Relaxed surfaces of Y10NiAl3 (P63/mmc)

Miller indices refer to the conventional cell with roughly a = 9.4 Å, c = 9.5 Å. A slab's termination, or an adsorbate's site, needn't be the most stable one. Unless it was free, the lattice is the bulk crystal's, which may come from another functional.

A (21-32) slab (24 Al, 8 Ni and 80 Y atoms, net moment 25.5 μB), relaxed in r2SCAN with the first 49 atoms held:
112
Lattice="13.5436 0 0 0.338 21.5714 0 0 0 25.716" pbc="T T F"
Y 2.923 8.192 10.932
Al 7.711 11.704 10.945
Y 7.996 8.215 10.961
Y 3.268 4.664 11.054
Y 13.458 6.057 11.061
Al 12.4 18.816 11.086
Y 10.58 10.623 11.17
Y 10.749 21.408 11.17
Al 8.761 2.429 11.254
Y 7.702 15.189 11.279
Y 4.349 16.581 11.285
Al 13.45 9.541 11.395
Y 13.165 13.03 11.379
Y 4.694 13.053 11.408
Ni 5.459 7.381 11.609
Y 2.245 19.522 11.608
Y 11.121 16.008 11.747
Y 1.989 1.472 12.025
Y 6.687 4.948 11.955
Y 12.149 2.789 12.055
Al 7.88 20.959 12.179
Al 10.148 13.196 12.796
Y 5.541 9.795 12.92
Y 2.158 11.112 12.95
Y 11.003 7.636 13.02
Y 6.907 18.147 13.227
Ni 12.231 5.202 13.366
Y 2.239 14.633 13.367
Al 4.241 3.043 13.58
Y 4.863 21.125 13.596
Y 13.334 21.102 13.567
Al 8.93 10.155 13.721
Y 13.679 17.574 13.689
Y 10.326 18.967 13.696
Y 7.11 1.961 13.805
Y 7.279 12.747 13.805
Y 4.232 6.527 13.914
Y 0.879 7.92 13.92
Al 5.628 15.34 13.889
Al 9.979 0.88 14.03
Y 1.224 4.392 14.043
Y 9.694 4.369 14.014
Y 12.318 10.861 14.243
Ni 2.327 20.292 14.244
Y 7.651 7.347 14.383
Y 3.554 17.858 14.59
Y 12.4 14.382 14.66
Y 9.017 15.699 14.69
Al 4.41 12.298 14.814
Y 8.746 6.876 7.819
Y 3.991 3.312 7.909
Y 12.21 5.508 7.882
Y 13.457 13.95 8.085
Y 9.161 10.392 8.206
Ni 5.553 1.182 8.325
Y 0.316 8.563 8.394
Y 6.816 13.413 8.434
Y 6.473 16.956 8.414
Y 11.296 16.966 8.361
Y 0.498 19.139 8.409
Y 3.428 14.886 8.457
Y 7.434 3.533 8.581
Al 1.935 5.921 8.592
Al 11.211 20.138 8.585
Y 10.869 2.095 8.694
Y 2.859 0.083 8.816
Al 12.377 11.198 8.852
Al 3.363 18.157 8.905
Y 8.257 21.569 8.868
Y 5.321 6.544 9.006
Y 0.746 3.046 9.123
Ni 9.002 15.965 9.224
Y 5.576 10.171 9.328
Y 2.034 11.526 9.425
Y 10.201 13.563 9.36
Al 11.06 7.955 9.598
Al 13.321 0.161 10.167
Y 5.597 19.778 10.325
Y 0.91 16.305 10.45
Y 8.982 18.452 10.408
Y 10.018 5.189 10.564
Ni 2.168 13.902 10.644
Y 5.394 1.724 10.779
Al 6.679 4.631 15.308
Y 2.141 1.205 15.559
Y 7.79 20.555 15.601
Y 12.199 2.5 15.722
Ni 8.977 18.181 15.783
Y 3.373 9.47 15.872
Y 12.314 5.999 15.98
Al 5.359 1.301 16.121
Y 9.784 12.549 16.113
Y 1.245 12.44 16.186
Al 1.204 16.017 16.219
Y 6.796 10.494 16.266
Y 10.227 9.02 16.391
Al 6.903 13.986 16.411
Al 2.214 6.543 16.488
Y 1.044 19.415 16.495
Y 11.178 20.783 16.532
Y 6.517 17.134 16.632
Y 11.567 17.261 16.586
Y 4.071 3.964 16.735
Ni 12.119 11.318 16.706
Y 4.011 14.686 16.652
Y 8.508 2.189 16.761
Al 1.051 4.119 17.003
Y 4.427 20.187 17.02
Y 5.536 7.099 17.116
Y 13.668 9.208 17.113
Y 8.897 5.704 17.186
Al 3.176 17.438 17.536

A (10-13) slab (24 Al, 8 Ni and 80 Y atoms, net moment 25 μB), relaxed in r2SCAN with the first 46 atoms held:
112
Lattice="9.6955 0 0 4.8478 26.9063 0 0 0 27.8089" pbc="T T F"
Y 4.848 7.708 11.916
Y 7.909 15.601 12.126
Y 11.482 15.601 12.126
Al 1.702 1.573 12.342
Al 7.993 1.573 12.342
Y 4.848 1.803 12.255
Y 1.829 9.766 12.439
Y 7.867 9.766 12.439
Y 9.696 20.707 12.734
Y 6.677 22.552 12.689
Y 12.715 22.552 12.689
Y 6.677 18.862 12.779
Y 12.715 18.862 12.779
Y 3.019 4.742 13.03
Y 6.677 4.742 13.03
Al 3.145 12.935 13.127
Al 6.55 12.935 13.127
Y 9.696 12.705 13.213
Y 7.909 25.813 13.343
Y 11.482 25.813 13.343
Y 9.696 6.8 13.552
Y 4.848 15.897 13.893
Ni 4.848 24.158 13.964
Y 9.696 3.324 14.21
Al 4.848 10.175 14.163
Al 9.696 23.378 14.257
Ni 9.696 9.395 14.456
Y 9.696 17.657 14.527
Y 4.848 26.753 14.868
Y 3.061 7.74 15.077
Y 6.634 7.74 15.077
Y 4.848 20.849 15.206
Al 7.993 20.618 15.293
Al 11.398 20.618 15.293
Y 3.019 1.905 15.39
Y 6.677 1.905 15.39
Y 7.867 14.691 15.64
Y 11.524 14.691 15.64
Y 7.867 11.001 15.73
Y 11.524 11.001 15.73
Y 4.848 12.846 15.685
Y 6.677 23.788 15.981
Y 12.715 23.788 15.981
Al 1.702 5.075 16.078
Al 7.993 5.075 16.078
Y 4.848 4.844 16.164
Y 9.696 22.264 7.993
Y 9.696 19.01 8.179
Al 4.848 25.917 8.609
Y 4.848 6.843 8.721
Ni 9.696 24.706 8.724
Y 9.696 15.667 9.135
Y 6.666 23.542 9.226
Y 12.725 23.542 9.226
Y 9.696 9.561 9.313
Al 3.154 9.379 9.581
Al 6.542 9.379 9.581
Y 6.755 17.659 9.563
Y 12.636 17.659 9.563
Y 9.696 1.741 9.744
Y 3.042 3.524 9.797
Y 6.653 3.524 9.797
Y 7.873 26.723 9.783
Y 11.518 26.723 9.783
Y 7.861 12.584 10.183
Y 11.53 12.584 10.183
Y 4.848 20.584 10.25
Al 7.996 20.71 10.155
Al 11.395 20.71 10.155
Y 1.779 6.769 10.389
Y 7.917 6.769 10.389
Y 4.848 14.675 10.606
Ni 4.848 5.147 10.885
Y 9.696 23.791 11.037
Al 9.696 18.039 11.118
Y 4.848 11.22 11.24
Al 9.696 4.344 11.343
Ni 4.848 17.226 11.439
Y 4.848 25.568 11.574
Y 6.577 17.925 16.34
Y 12.814 17.925 16.34
Y 9.696 25.867 16.415
Y 9.696 8.079 16.884
Al 9.696 2.354 17.111
Ni 9.696 16.234 17.07
Y 9.696 22.351 17.168
Al 4.848 15.408 17.283
Ni 4.848 1.522 17.517
Y 4.848 9.879 17.461
Y 9.696 18.87 17.71
Y 6.63 26.797 18.018
Y 12.761 26.797 18.018
Al 3.152 12.883 18.14
Al 6.543 12.883 18.14
Y 9.696 12.971 18.185
Y 6.671 20.973 18.241
Y 12.72 20.973 18.241
Y 3.031 3.152 18.612
Y 6.664 3.152 18.612
Y 3.053 6.915 18.618
Y 6.643 6.915 18.618
Y 9.696 5.01 18.671
Y 7.702 15.781 18.839
Y 11.689 15.781 18.839
Al 8.005 24.189 18.825
Al 11.386 24.189 18.825
Y 4.848 23.968 19.08
Y 1.864 10.12 19.318
Y 7.832 10.12 19.318
Ni 4.848 8.785 19.718
Y 9.696 26.714 19.655
Al 9.696 7.754 19.826

A (11-22) slab (24 Al, 8 Ni and 80 Y atoms, net moment 20.2 μB), relaxed in r2SCAN with the first 44 atoms held:
112
Lattice="13.5436 0 0 0 16.7932 0 0 0 28.8578" pbc="T T F"
Al 0.263 9.379 12.223
Al 7.035 15.81 12.223
Y 0.203 3.83 12.282
Y 6.975 4.566 12.282
Y 2.709 11.883 12.293
Y 9.481 13.307 12.293
Y 9.904 0 12.727
Y 3.132 8.397 12.727
Al 12.773 0.983 13.231
Y 10.327 3.486 13.161
Y 3.556 4.911 13.161
Al 6.002 7.414 13.231
Y 12.834 12.227 13.172
Y 6.062 12.963 13.172
Y 8.172 10.14 13.57
Y 1.4 15.05 13.57
Y 2.246 1.743 14.438
Y 7.32 1.743 14.401
Ni 4.783 2.799 14.42
Ni 11.555 5.598 14.42
Y 0.548 6.654 14.401
Y 9.018 6.654 14.438
Y 11.555 9.133 14.42
Al 4.783 10.362 14.42
Al 11.555 14.828 14.42
Y 4.783 16.057 14.42
Y 1.394 10.14 15.269
Y 8.166 15.05 15.269
Al 10.336 0.983 15.608
Al 3.564 7.414 15.608
Y 12.782 3.486 15.678
Y 6.011 4.911 15.678
Y 10.276 12.227 15.667
Y 3.504 12.963 15.667
Y 13.206 0 16.112
Y 6.434 8.397 16.112
Y 6.857 11.883 16.546
Y 0.085 13.307 16.546
Y 9.363 3.83 16.557
Y 2.591 4.566 16.557
Al 9.303 9.379 16.616
Al 2.531 15.81 16.616
Y 4.701 1.743 16.955
Y 11.473 6.654 16.955
Al 4.721 15.154 8.186
Y 8.353 10.012 8.628
Y 1.67 15.107 8.601
Y 3.741 12.307 8.875
Al 3.978 0.839 9.004
Y 10.496 12.932 8.952
Y 7.024 0.104 9.112
Y 6.073 3.471 9.134
Y 12.84 4.953 9.15
Al 10.642 7.501 9.086
Y 0.039 8.407 9.202
Y 2.733 3.745 9.765
Y 9.479 4.612 9.763
Y 7.094 13.416 9.775
Y 0.377 11.839 9.861
Al 2.723 9.582 10.025
Al 9.557 15.56 10.032
Y 11.471 1.607 10.178
Y 4.703 6.806 10.163
Ni 8.275 11.176 10.946
Y 1.465 0.791 11.02
Y 8.262 7.607 11.016
Y 10.819 10.107 11.045
Ni 1.446 13.99 11.02
Al 8.201 2.03 11.144
Al 1.43 6.392 11.063
Y 5.704 10.158 11.118
Y 4.022 15.043 11.106
Y 12.464 15.034 11.104
Y 4.915 1.703 11.881
Y 11.672 6.696 11.876
Y 5.559 15.038 17.749
Y 8.1 0.738 17.783
Al 8.129 6.433 17.812
Y 1.323 7.662 17.787
Y 3.884 10.123 17.783
Y 12.347 10.186 17.757
Ni 1.409 11.252 17.759
Y 10.632 15.04 17.815
Al 1.418 1.902 17.871
Ni 8.095 13.967 17.865
Y 11.455 1.784 18.562
Y 4.671 6.619 18.562
Y 6.77 3.774 19.008
Y 13.526 4.671 19.046
Al 6.803 9.363 19.041
Y 2.489 13.339 18.984
Y 9.289 11.855 19.126
Al 0.11 15.869 19.056
Y 9.684 8.412 19.59
Y 3.069 16.676 19.668
Al 5.92 0.922 19.809
Y 3.467 3.47 19.944
Al 12.626 7.605 19.948
Y 5.822 12.19 19.856
Y 12.637 12.94 19.937
Y 10.223 4.89 19.951
Y 1.273 10.138 20.292
Y 7.919 15.157 20.29
Al 11.814 10.136 20.756
Y 0.467 1.855 20.895
Y 7.205 6.483 20.936
Ni 11.425 2.382 21.02
Ni 4.652 6 21.027
Y 8.768 1.907 21.051
Y 2.021 6.525 21.066
Y 4.533 8.84 21.122
Y 11.26 16.343 21.089

A (0001) slab (24 Al, 8 Ni and 80 Y atoms, net moment 22.4 μB), relaxed in r2SCAN:
112
Lattice="9.6955 0 0 0 16.7932 0 0 0 34.213" pbc="T T F"
Y 0 16.786 7.854
Y 2.948 1.87 8.33
Y 6.747 1.87 8.33
Y 1.964 9.941 8.449
Y 7.731 9.941 8.449
Y 0 13.282 8.364
Y 4.848 5.257 8.466
Y 4.848 15.998 9.833
Al 0 2.223 9.916
Ni 4.848 2.936 9.876
Ni 0 11.097 9.91
Y 1.821 4.74 10.019
Y 7.875 4.74 10.019
Y 3.127 12.813 9.986
Y 6.569 12.813 9.986
Al 1.808 15.635 9.957
Al 7.887 15.635 9.957
Y 0 7.676 10.106
Al 4.848 10.079 10.111
Al 3.301 7.547 10.166
Al 6.395 7.547 10.166
Y 3.032 1.738 11.705
Y 6.663 1.738 11.705
Y 0 13.286 11.738
Y 4.848 4.891 11.836
Y 1.824 10.134 11.83
Y 7.871 10.134 11.83
Y 0 0.038 12.108
Y 4.848 8.366 12.738
Y 0 3.517 12.912
Y 3.039 15.03 12.878
Y 6.657 15.03 12.878
Y 4.848 11.879 13.024
Y 1.816 6.654 13.058
Y 7.879 6.654 13.058
Y 4.848 0.699 14.694
Al 1.618 0.894 14.658
Al 8.078 0.894 14.658
Y 3.031 3.749 14.736
Y 6.665 3.749 14.736
Y 1.756 12.293 14.741
Y 7.939 12.293 14.741
Ni 4.848 13.993 14.704
Al 0 14.986 14.657
Ni 0 5.592 14.768
Al 4.848 6.224 14.829
Y 0 9.181 14.785
Al 3.034 9.489 14.838
Al 6.662 9.489 14.838
Y 0 3.537 16.513
Y 1.84 6.682 16.522
Y 7.855 6.682 16.522
Y 4.848 11.848 16.488
Y 3.034 15.025 16.468
Y 6.662 15.025 16.468
Y 4.848 8.362 17.036
Y 0 0.034 17.177
Y 3.007 1.714 17.691
Y 6.688 1.714 17.691
Y 4.848 4.86 17.699
Y 1.814 10.165 17.745
Y 7.882 10.165 17.745
Y 0 13.342 17.725
Al 0 2.173 19.384
Ni 4.848 2.804 19.445
Al 1.814 15.7 19.375
Al 7.882 15.7 19.375
Y 4.848 16.009 19.428
Y 1.817 4.648 19.477
Y 7.878 4.648 19.477
Y 0 7.698 19.519
Ni 0 11.197 19.509
Y 3.091 12.897 19.472
Y 6.604 12.897 19.472
Al 3.23 7.503 19.555
Al 6.466 7.503 19.555
Al 4.848 10.204 19.556
Y 3.031 1.742 21.155
Y 6.664 1.742 21.155
Y 0 13.31 21.189
Y 4.848 4.88 21.301
Y 1.809 10.159 21.335
Y 7.887 10.159 21.335
Y 0 0.031 21.475
Y 4.848 8.359 22.105
Y 0 3.506 22.377
Y 3.023 15.056 22.383
Y 6.672 15.056 22.383
Y 1.815 6.658 22.508
Y 7.88 6.658 22.508
Y 4.848 11.904 22.475
Al 1.547 0.85 24.047
Al 8.148 0.85 24.047
Y 4.848 0.721 24.107
Al 0 15.11 24.102
Y 3.027 3.657 24.194
Y 6.668 3.657 24.194
Y 1.721 12.377 24.227
Y 7.975 12.377 24.227
Ni 0 5.46 24.337
Al 4.848 6.173 24.297
Al 3.039 9.554 24.256
Al 6.656 9.554 24.256
Ni 4.848 14.093 24.303
Y 0 9.192 24.38
Y 0 3.14 25.747
Y 4.848 11.907 25.849
Y 2.883 15.248 25.764
Y 6.812 15.248 25.764
Y 1.899 6.526 25.883
Y 7.796 6.526 25.883
Y 4.848 8.404 26.359

A (10-11) slab (24 Al, 8 Ni and 80 Y atoms, net moment 20.3 μB), relaxed in r2SCAN with the first 46 atoms held:
112
Lattice="13.5436 0 0 6.6028 18.1063 0 0 0 27.8574" pbc="T T F"
Y 9.187 3.522 11.724
Y 14.261 3.508 11.69
Y 12.951 6.923 11.69
Y 5.717 12.575 11.724
Y 10.79 12.561 11.69
Y 9.481 15.976 11.69
Y 6.18 5.602 12.223
Y 4.87 9.017 12.223
Y 16.253 14.655 12.223
Y 14.944 18.07 12.223
Y 11.724 1.216 12.634
Y 9.532 6.933 12.634
Y 8.253 10.269 12.634
Y 6.062 15.986 12.634
Y 2.76 6.25 12.91
Y 12.834 15.303 12.91
Al 4.952 0.075 13.094
Al 3.733 3.254 13.094
Al 15.025 9.128 13.094
Al 13.807 12.307 13.094
Y 1.563 0.599 13.799
Y 11.637 9.652 13.799
Y 6.603 2.531 13.929
Y 16.676 11.584 13.929
Y 11.642 4.463 14.059
Y 8.172 13.516 14.059
Al 9.472 1.808 14.763
Al 8.253 4.987 14.763
Al 6.002 10.861 14.763
Al 18.327 14.04 14.763
Y 6.975 7.865 14.948
Y 17.048 16.919 14.948
Y 1.482 3.847 15.223
Y 13.746 7.183 15.223
Y 11.555 12.9 15.223
Y 10.276 16.236 15.223
Y 4.865 5.098 15.635
Y 3.556 8.513 15.635
Y 14.938 14.151 15.635
Y 13.629 17.566 15.635
Y 4.018 1.54 16.133
Y 14.091 10.594 16.133
Y 12.489 1.554 16.167
Y 10.327 7.192 16.167
Y 9.018 10.607 16.167
Y 6.857 16.245 16.167
Y 0.018 0.003 7.528
Y 4.754 1.807 8.018
Y 14.86 10.907 8.02
Al 1.481 2.378 8.739
Y 13.865 5.365 8.684
Y 10.439 14.335 8.677
Al 9.3 17.326 8.737
Al 12.767 8.392 8.806
Al 11.639 11.354 8.804
Y 8.371 1.248 8.896
Y 7.097 4.62 8.929
Y 4.938 10.377 8.916
Y 17.181 13.75 8.878
Y 10.493 6.099 9.342
Y 8.425 11.536 9.343
Y 11.837 2.556 9.366
Y 7.057 15.07 9.368
Y 3.694 4.595 9.898
Y 7.404 8.028 9.938
Y 15.937 8.102 9.89
Y 13.799 13.697 9.892
Y 12.432 17.143 9.904
Y 17.542 17.11 9.945
Ni 14.955 16.119 10.33
Ni 4.829 7.038 10.394
Al 0.403 0.156 10.539
Al 10.54 9.232 10.559
Al 6.184 2.344 10.811
Al 16.301 11.472 10.765
Y 3.292 1.261 10.894
Y 13.45 10.349 10.942
Ni 11.706 4.519 11.231
Ni 8.256 13.514 11.239
Ni 1.479 0.601 16.619
Ni 11.573 9.596 16.626
Y 9.829 3.766 16.916
Al 17.094 11.771 17.046
Y 6.443 12.854 16.963
Al 6.978 2.643 17.093
Al 12.738 4.884 17.299
Al 9.332 13.96 17.318
Ni 4.906 7.078 17.464
Ni 14.926 16.102 17.527
Y 2.331 6.087 17.919
Y 12.339 15.112 17.913
Y 9.48 0.418 17.965
Y 7.342 6.013 17.968
Y 6.041 9.52 17.96
Y 17.45 15.079 17.953
Y 1.31 2.58 18.514
Y 12.785 8.017 18.516
Y 11.442 11.559 18.491
Y 9.281 17.151 18.489
Y 4.797 3.738 18.942
Y 16.181 9.496 18.928
Y 6.098 0.366 18.979
Y 14.907 12.867 18.961
Al 11.64 2.762 19.053
Al 10.512 5.724 19.051
Al 8.254 11.737 19.119
Al 7.038 14.896 19.121
Y 9.414 8.75 19.174
Y 19.442 17.887 19.18
Y 8.419 3.209 19.837
Y 4.981 12.308 19.839
Y 9.718 14.113 20.329
